Relaxed structures from a DFT study of the Σ3 (11-1)/(-1-15)[1-10] asymmetric tilt grain boundary in fcc Rh

They can include metastable forms and reference structures, such as a clean host or a free molecule. Learned potentials proposed many of the starting structures, and made any amorphous part.

One form of the boundary (Rh39), relaxed in r2SCAN:
39
Lattice="2.6874 0 0 1.3437 6.9822 0.0012 1.3437 0.2138 28.8953" pbc="T T T"
Rh 1.344 0 0
Rh 1.344 4.659 0.003
Rh 2.687 0.782 2.187
Rh 1.344 3.103 2.191
Rh 2.687 5.43 2.184
Rh 1.344 1.539 4.397
Rh 2.687 3.883 4.397
Rh 4.031 6.214 4.379
Rh 2.687 0.761 6.627
Rh 1.344 3.1 6.577
Rh 2.687 5.445 6.566
Rh 2.687 2.293 8.74
Rh 1.344 4.71 8.688
Rh 2.687 6.976 8.913
Rh 1.344 3.299 10.73
Rh 4.031 5.907 11.082
Rh 2.687 1.395 11.75
Rh 2.687 4.194 12.76
Rh 2.687 6.706 13.346
Rh 1.344 2.259 13.97
Rh 4.031 4.943 14.925
Rh 2.687 0.495 15.55
Rh 2.687 3.007 16.136
Rh 2.687 5.806 17.146
Rh 1.344 1.294 17.813
Rh 4.031 3.902 18.165
Rh 2.687 0.226 19.982
Rh 4.031 2.491 20.208
Rh 2.687 4.908 20.155
Rh 2.687 1.756 22.329
Rh 4.031 4.101 22.318
Rh 2.687 6.44 22.268
Rh 1.344 0.987 24.516
Rh 2.687 3.318 24.498
Rh 4.031 5.662 24.498
Rh 2.687 1.771 26.711
Rh 4.031 4.098 26.704
Rh 2.687 6.419 26.708
Rh 4.031 2.542 28.893

One form of the boundary (Rh42), relaxed in r2SCAN:
42
Lattice="2.6874 0 0 1.3437 6.9822 -0.0018 -1.3437 -1.396 31.1593" pbc="T T T"
Rh 0.672 1.164 -0.001
Rh 2.016 3.491 0
Rh 3.359 5.81 0
Rh 2.016 1.94 2.191
Rh 3.359 4.268 2.184
Rh 2.016 6.599 2.187
Rh 2.016 0.375 4.396
Rh 0.672 2.72 4.395
Rh 2.016 5.051 4.382
Rh 2.016 1.937 6.573
Rh 0.672 4.28 6.569
Rh 2.016 6.576 6.629
Rh 0.672 1.131 8.726
Rh 2.016 3.546 8.697
Rh 3.359 5.81 8.923
Rh 2.016 2.094 10.723
Rh 2.016 4.737 11.099
Rh 0.672 0.234 11.84
Rh 0.672 2.985 12.748
Rh 0.672 5.505 13.376
Rh 2.016 1.086 14.058
Rh 2.016 3.726 14.925
Rh 2.016 6.28 15.578
Rh 0.672 1.853 16.234
Rh 0.672 4.492 17.101
Rh 2.016 0.073 17.783
Rh 2.016 2.593 18.411
Rh 2.016 5.345 19.319
Rh 0.672 0.841 20.06
Rh 0.672 3.484 20.436
Rh -0.672 -0.232 22.235
Rh 2.016 4.447 22.433
Rh 0.672 2.032 22.462
Rh 0.672 -0.998 24.53
Rh 2.016 1.299 24.59
Rh 0.672 3.641 24.586
Rh 0.672 0.528 26.777
Rh 2.016 2.858 26.764
Rh 0.672 5.203 26.763
Rh 0.672 -1.021 28.972
Rh -0.672 1.311 28.975
Rh 0.672 3.638 28.968

One form of the boundary (Rh39), relaxed in r2SCAN:
39
Lattice="2.6874 0 0 1.3437 6.9822 0.0005 -1.3437 -3.0517 28.9845" pbc="T T T"
Rh 0.672 3.491 0
Rh 2.016 5.825 0.022
Rh 0.672 1.937 2.161
Rh 2.016 4.263 2.2
Rh 3.359 6.606 2.224
Rh 0.672 0.412 4.422
Rh 2.016 2.689 4.36
Rh 3.359 5.038 4.373
Rh 0.672 3.435 6.523
Rh 2.016 5.831 6.52
Rh 2.016 1.143 6.734
Rh 2.016 4.378 8.542
Rh 0.672 0.033 8.919
Rh 0.672 2.52 9.658
Rh 3.359 5.263 10.56
Rh 2.016 0.804 11.184
Rh 2.016 3.372 11.887
Rh 0.672 -0.984 12.725
Rh 0.672 1.577 13.392
Rh 0.672 4.143 14.076
Rh 2.016 -0.211 14.908
Rh 2.016 2.355 15.593
Rh 2.016 4.916 16.259
Rh 0.672 0.56 17.098
Rh 0.672 3.129 17.801
Rh -0.672 -1.33 18.425
Rh 2.016 1.412 19.327
Rh 2.016 3.899 20.065
Rh 0.672 -0.446 20.443
Rh 0.672 2.789 22.251
Rh 0.672 -1.898 22.464
Rh 2.016 0.497 22.461
Rh -0.672 -1.105 24.612
Rh 0.672 1.243 24.625
Rh 2.016 3.521 24.563
Rh -0.672 -2.674 26.76
Rh 0.672 -0.331 26.785
Rh 2.016 1.995 26.824
Rh 0.672 -1.892 28.963

One form of the boundary (Rh36), relaxed in r2SCAN:
36
Lattice="2.6874 0 0 1.3437 6.9822 -0.0009 1.3437 0.1158 26.7537" pbc="T T T"
Rh 2.016 1.153 0
Rh 0.672 3.491 0
Rh 2.016 5.826 0.001
Rh 0.672 1.935 2.184
Rh 2.016 4.262 2.189
Rh 3.359 6.596 2.198
Rh 0.672 0.367 4.429
Rh 2.016 2.709 4.36
Rh 3.359 5.071 4.365
Rh 3.359 1.902 6.527
Rh 2.016 4.323 6.498
Rh 3.359 6.59 6.771
Rh 2.016 2.861 8.51
Rh 2.016 5.496 8.902
Rh 0.672 0.997 9.635
Rh 3.359 3.741 10.547
Rh 3.359 6.264 11.175
Rh 2.016 1.844 11.855
Rh 2.016 4.484 12.723
Rh 2.016 7.038 13.376
Rh 3.359 2.61 14.031
Rh 3.359 5.251 14.899
Rh 2.016 0.831 15.579
Rh 2.016 3.353 16.207
Rh 4.703 6.098 17.118
Rh 3.359 1.598 17.852
Rh 3.359 4.234 18.243
Rh 2.016 0.505 19.983
Rh 2.016 5.193 20.227
Rh 3.359 2.771 20.256
Rh 4.703 6.728 22.324
Rh 2.016 2.024 22.389
Rh 3.359 4.386 22.393
Rh 2.016 0.499 24.555
Rh 3.359 2.833 24.564
Rh 4.703 5.16 24.57
